Relaxed structures from a DFT study of these cases:
- trichloro(cyclopentadienyl)hafnium adsorbed on amorphous Al2O3 with 7.2 OH per nm²
- the reaction HfCpCl3 → Hf(C5H5)Cl2* + Cl* (with one of the surface's OH pulled off it and onto the Hf in the product's settled form; HfCpCl3 = trichloro(cyclopentadienyl)hafnium) on amorphous Al2O3 with 7.2 OH per nm²
- the reaction O-H* + HfCpCl3 → O-Hf(C5H5)Cl2* + HCl (HfCpCl3 = trichloro(cyclopentadienyl)hafnium) on amorphous Al2O3 with 7.2 OH per nm²
- the reaction O-H* + HfCpCl3 → O-HfCl3* + CpH (HfCpCl3 = trichloro(cyclopentadienyl)hafnium) on amorphous Al2O3 with 7.2 OH per nm²

They can include metastable forms and reference structures, such as a clean host or a free molecule. Learned potentials proposed many of the starting structures, and made any amorphous part.

A slab (Al36C5Cl3H19HfO61), relaxed in r2SCAN+rVV10 with the first 52 atoms held:
125
Lattice="10.3634 0 0 -0.0736 10.699 0 0 0 32.5" pbc="T T F"
H 0.559 4.656 6
H 9.607 0.713 6.198
H 5.632 10.403 6.731
O 0.467 5.129 6.828
O 9.748 10.666 6.761
H 9.216 6.821 7.071
O 5.081 10.394 7.52
H 5.85 3.325 7.611
H 1.074 0.032 7.696
O 8.667 6.339 7.703
O 9.895 2.857 7.856
O 7.309 9.059 7.923
O 7.394 1.112 8.008
O 5.21 2.731 8.013
O 2.407 3.369 8.13
Al 9.449 4.684 8.081
Al 1.776 5.05 8.104
O 2.843 6.349 8.106
Al 8.641 10.293 8.097
O 1.708 0.529 8.281
Al 1.059 2.227 8.485
Al 5.694 1.061 8.626
O 7.882 4.029 8.639
O 9.609 8.793 8.656
Al 8.473 2.212 8.85
Al 5.698 9.097 8.78
Al 8.071 7.672 8.858
O 3.776 9.044 9.201
Al 3.864 3.176 9.336
O 0.419 4.942 9.326
O 9.387 0.712 9.424
Al 3.141 7.388 9.432
O 4.031 1.361 9.509
O 6.329 7.542 9.528
Al 2.936 10.63 9.5
O 5.972 10.427 9.972
Al 6.879 4.149 10.114
O 0.801 2.328 10.245
O 5.134 4.168 10.174
Al 10.305 8.272 10.16
O 1.593 7.613 10.329
O 9.011 7.104 10.36
O 7.605 2.534 10.503
O 2.728 4.054 10.619
Al 0.226 0.58 10.739
O 4.096 6.629 10.674
Al 0.954 4.024 10.782
O 1.936 10.629 10.955
O 7.274 5.504 11.122
Al 5.875 6.843 11.183
O 9.971 9.604 11.252
Al 4.009 4.947 11.604
Al 5.876 10.109 11.637
Al 8.894 5.934 11.7
O 10.068 4.558 11.947
Al 8.003 1.804 12.091
Al 1.99 7.277 12.082
O 9.728 1.31 12.2
O 6.376 8.458 12.216
O 4.385 10.552 12.492
O 6.874 0.529 12.594
O 2.489 5.661 12.583
O 5.231 5.984 12.625
O 0.275 7.426 12.657
Al 2.552 10.404 12.677
O 4.479 3.599 12.8
Al 10.107 9.133 12.905
O 2.737 8.543 13.063
O 7.57 3.104 13.158
O 2.306 1.439 13.29
O 8.627 5.931 13.499
O 0.893 10.239 13.53
Al 0.394 1.226 13.714
Al 3.509 2.542 13.803
Al 5.992 3.359 13.796
Al 9.724 4.355 13.805
Al 7.089 8.547 13.903
Al 5.401 0.247 14.019
O 8.837 8.607 13.978
O 0.227 2.892 14.33
Al 2.273 5.41 14.32
Al 5.137 6.192 14.328
O 5.071 1.913 14.488
O 0.567 5.522 14.547
Al 9.947 7.036 14.451
O 2.601 3.724 14.796
O 6.507 7.172 14.81
O 6.67 10.041 14.849
O 9.382 0.871 14.902
H 1.658 3.346 14.864
O 6.02 4.745 14.913
O 3.492 6.604 14.902
Al 2.825 8.38 14.934
O 3.971 9.95 14.891
Al 7.639 5.609 15.071
O 0.961 8.05 15.164
O 8.631 4.132 15.29
Al 9.261 2.531 15.723
Al 8.123 0.035 15.761
O 8.871 6.662 15.929
H 3.999 10.064 15.855
H 0.742 8.497 15.993
H 8.597 7.44 16.443
O 7.785 1.636 16.551
O 2.897 8.765 16.691
O 1.526 0.71 16.91
H 1.912 10.555 16.935
O 10.328 2.868 17.103
H 0.27 3.786 17.095
H 2.743 8.067 17.331
Cl 8.616 9.364 17.31
H 7.762 1.705 17.517
Cl 2.24 4.101 18.239
Hf 1.262 1.828 18.509
H 3.412 10.251 18.523
H 4.344 2.028 19.11
C 3.063 0.215 19.263
Cl 9.379 1.443 19.433
C 3.513 1.514 19.567
H 1.238 9.757 20.016
C 1.842 10.651 20.044
C 2.669 2.041 20.582
C 1.695 1.076 20.881
H 2.75 3.025 21.018
H 0.886 1.184 21.585

A slab (Al36C5Cl2H18HfO61), relaxed in r2SCAN+rVV10 with the first 52 atoms held:
123
Lattice="10.3634 0 0 -0.0736 10.699 0 0 0 32.5" pbc="T T F"
H 0.559 4.656 6
H 9.607 0.713 6.199
H 5.632 10.403 6.731
O 0.467 5.129 6.829
O 9.748 10.666 6.761
H 9.216 6.821 7.071
O 5.081 10.394 7.52
H 5.85 3.325 7.611
H 1.074 0.032 7.696
O 8.667 6.339 7.703
O 9.895 2.857 7.856
O 7.309 9.059 7.923
O 7.394 1.112 8.008
O 5.21 2.731 8.013
O 2.407 3.369 8.13
Al 9.449 4.684 8.081
Al 1.776 5.05 8.104
O 2.843 6.349 8.106
Al 8.641 10.293 8.097
O 1.708 0.529 8.281
Al 1.059 2.227 8.485
Al 5.694 1.061 8.626
O 7.882 4.029 8.639
O 9.609 8.793 8.656
Al 8.473 2.212 8.85
Al 5.698 9.097 8.78
Al 8.071 7.672 8.858
O 3.776 9.044 9.201
Al 3.864 3.176 9.336
O 0.419 4.942 9.326
O 9.387 0.712 9.424
Al 3.141 7.388 9.432
O 4.031 1.361 9.509
O 6.329 7.542 9.528
Al 2.936 10.63 9.5
O 5.972 10.427 9.972
Al 6.879 4.149 10.114
O 0.801 2.328 10.245
O 5.134 4.168 10.174
Al 10.305 8.272 10.16
O 1.593 7.613 10.329
O 9.011 7.104 10.36
O 7.605 2.534 10.503
O 2.728 4.054 10.619
Al 0.226 0.58 10.739
O 4.096 6.629 10.674
Al 0.954 4.024 10.781
O 1.936 10.629 10.955
O 7.274 5.504 11.122
Al 5.875 6.843 11.183
O 9.971 9.604 11.252
Al 4.009 4.947 11.604
Al 5.883 10.12 11.639
Al 8.894 5.931 11.706
O 10.069 4.557 11.96
Al 8.007 1.814 12.091
Al 1.988 7.282 12.079
O 9.729 1.318 12.197
O 6.364 8.448 12.191
O 4.384 10.545 12.488
O 6.88 0.547 12.581
O 2.471 5.655 12.56
O 5.236 5.969 12.619
O 0.277 7.434 12.672
Al 2.551 10.401 12.698
O 4.477 3.603 12.817
Al 10.097 9.139 12.902
O 2.747 8.529 13.069
O 7.605 3.115 13.182
O 2.292 1.453 13.297
O 8.623 5.928 13.516
O 0.888 10.241 13.525
Al 0.374 1.226 13.707
Al 3.501 2.547 13.82
Al 6.006 3.348 13.798
Al 9.702 4.358 13.833
Al 7.064 8.511 13.869
Al 5.345 0.231 14.034
O 8.813 8.615 13.953
Al 2.253 5.408 14.289
Al 5.135 6.152 14.323
O 0.196 2.885 14.366
O 5.069 1.913 14.491
Al 9.949 7.056 14.466
O 0.556 5.532 14.559
O 2.574 3.733 14.803
O 6.494 7.148 14.8
O 6.596 9.981 14.79
O 9.397 0.827 14.916
H 1.628 3.352 14.862
O 6.032 4.724 14.933
O 3.492 6.555 14.88
Al 2.85 8.356 14.945
O 3.83 10.034 14.874
Al 7.646 5.637 15.102
O 0.98 8.063 15.185
O 8.641 4.16 15.365
Al 9.21 2.501 15.721
Al 8.017 10.641 15.678
H 3.757 10.237 15.824
O 8.85 6.762 15.948
H 0.798 8.452 16.05
O 7.622 1.591 16.308
H 8.561 7.612 16.35
O 3.063 8.614 16.681
O 8.426 9.398 16.814
H 6.901 1.889 16.862
Cl 3.084 1.491 17.204
O 10.202 2.431 17.164
H 2.887 7.921 17.315
H 8.973 9.628 17.572
Hf 1.092 1.937 18.444
H 2.728 4.602 18.625
H 0.066 4.821 18.891
Cl 0.248 10.496 19.169
C 2.109 4.039 19.309
C 0.708 4.163 19.457
C 2.561 3.032 20.202
H 3.58 2.69 20.303
C 0.289 3.205 20.411
H 9.636 3.027 20.728
C 1.441 2.518 20.881
H 1.445 1.715 21.601

A slab (Al36C5Cl2H18HfO61), relaxed in r2SCAN+rVV10 with the first 52 atoms held:
123
Lattice="10.3634 0 0 -0.0736 10.699 0 0 0 32.5" pbc="T T F"
H 0.559 4.656 6
H 9.607 0.713 6.198
H 5.632 10.403 6.731
O 0.467 5.129 6.828
O 9.748 10.666 6.761
H 9.216 6.821 7.071
O 5.081 10.394 7.52
H 5.85 3.325 7.611
H 1.074 0.032 7.696
O 8.667 6.339 7.703
O 9.895 2.857 7.856
O 7.309 9.059 7.923
O 7.394 1.112 8.008
O 5.21 2.731 8.013
O 2.407 3.369 8.13
Al 9.449 4.684 8.081
Al 1.776 5.05 8.104
O 2.843 6.349 8.106
Al 8.641 10.293 8.097
O 1.708 0.529 8.281
Al 1.059 2.227 8.485
Al 5.694 1.061 8.626
O 7.882 4.029 8.639
O 9.609 8.793 8.656
Al 8.473 2.212 8.85
Al 5.698 9.097 8.78
Al 8.071 7.672 8.858
O 3.776 9.044 9.201
Al 3.864 3.176 9.336
O 0.419 4.942 9.326
O 9.387 0.712 9.424
Al 3.141 7.388 9.432
O 4.031 1.361 9.509
O 6.329 7.542 9.528
Al 2.936 10.63 9.5
O 5.972 10.427 9.972
Al 6.879 4.149 10.114
O 0.801 2.328 10.245
O 5.134 4.168 10.174
Al 10.305 8.272 10.16
O 1.593 7.613 10.329
O 9.011 7.104 10.36
O 7.605 2.534 10.503
O 2.728 4.054 10.619
Al 0.226 0.58 10.739
O 4.096 6.629 10.674
Al 0.954 4.024 10.781
O 1.936 10.629 10.955
O 7.274 5.504 11.122
Al 5.875 6.843 11.183
O 9.971 9.604 11.252
Al 4.009 4.947 11.604
Al 5.885 10.123 11.642
Al 8.893 5.93 11.704
O 10.065 4.554 11.957
Al 8.01 1.814 12.091
Al 1.986 7.284 12.079
O 9.732 1.319 12.198
O 6.365 8.448 12.192
O 4.385 10.539 12.5
O 6.887 0.547 12.58
O 2.467 5.656 12.552
O 5.235 5.969 12.619
O 0.273 7.435 12.671
Al 2.549 10.397 12.698
O 4.48 3.602 12.817
Al 10.092 9.141 12.903
O 2.746 8.527 13.073
O 7.611 3.119 13.181
O 2.294 1.446 13.298
O 8.619 5.927 13.514
O 0.885 10.238 13.527
Al 0.376 1.224 13.711
Al 3.501 2.545 13.819
Al 6.009 3.342 13.799
Al 9.69 4.348 13.826
Al 7.061 8.51 13.871
O 8.811 8.615 13.959
Al 5.332 0.223 14.052
Al 2.248 5.403 14.277
Al 5.136 6.148 14.322
O 0.203 2.886 14.363
O 5.07 1.911 14.49
O 0.549 5.526 14.55
Al 9.946 7.054 14.456
H 1.6 3.345 14.814
O 2.558 3.727 14.784
O 6.493 7.146 14.801
O 6.597 9.981 14.793
O 9.395 0.835 14.915
O 6.033 4.72 14.933
O 3.491 6.542 14.874
O 3.821 10.032 14.894
Al 2.847 8.345 14.951
Al 7.645 5.632 15.102
O 0.978 8.051 15.182
O 8.642 4.156 15.365
Al 9.217 2.499 15.74
Al 8.02 10.645 15.679
H 3.749 10.226 15.847
O 8.856 6.753 15.947
H 0.81 8.405 16.065
O 7.629 1.586 16.324
H 8.571 7.599 16.355
O 3.058 8.578 16.688
O 8.443 9.398 16.812
H 6.941 1.869 16.927
H 0.614 5.408 17.046
O 10.211 2.472 17.172
Cl 3.091 1.572 17.288
H 3.255 4.85 17.252
H 2.923 7.862 17.308
H 8.85 9.633 17.647
C 1.149 5.122 17.942
C 2.528 4.821 18.051
Hf 1.262 2.679 18.372
C 0.559 4.897 19.211
C 2.792 4.434 19.39
H 9.875 5.013 19.447
H 3.749 4.119 19.78
C 1.579 4.483 20.106
Cl 0.668 1.259 20.166
H 1.44 4.217 21.142
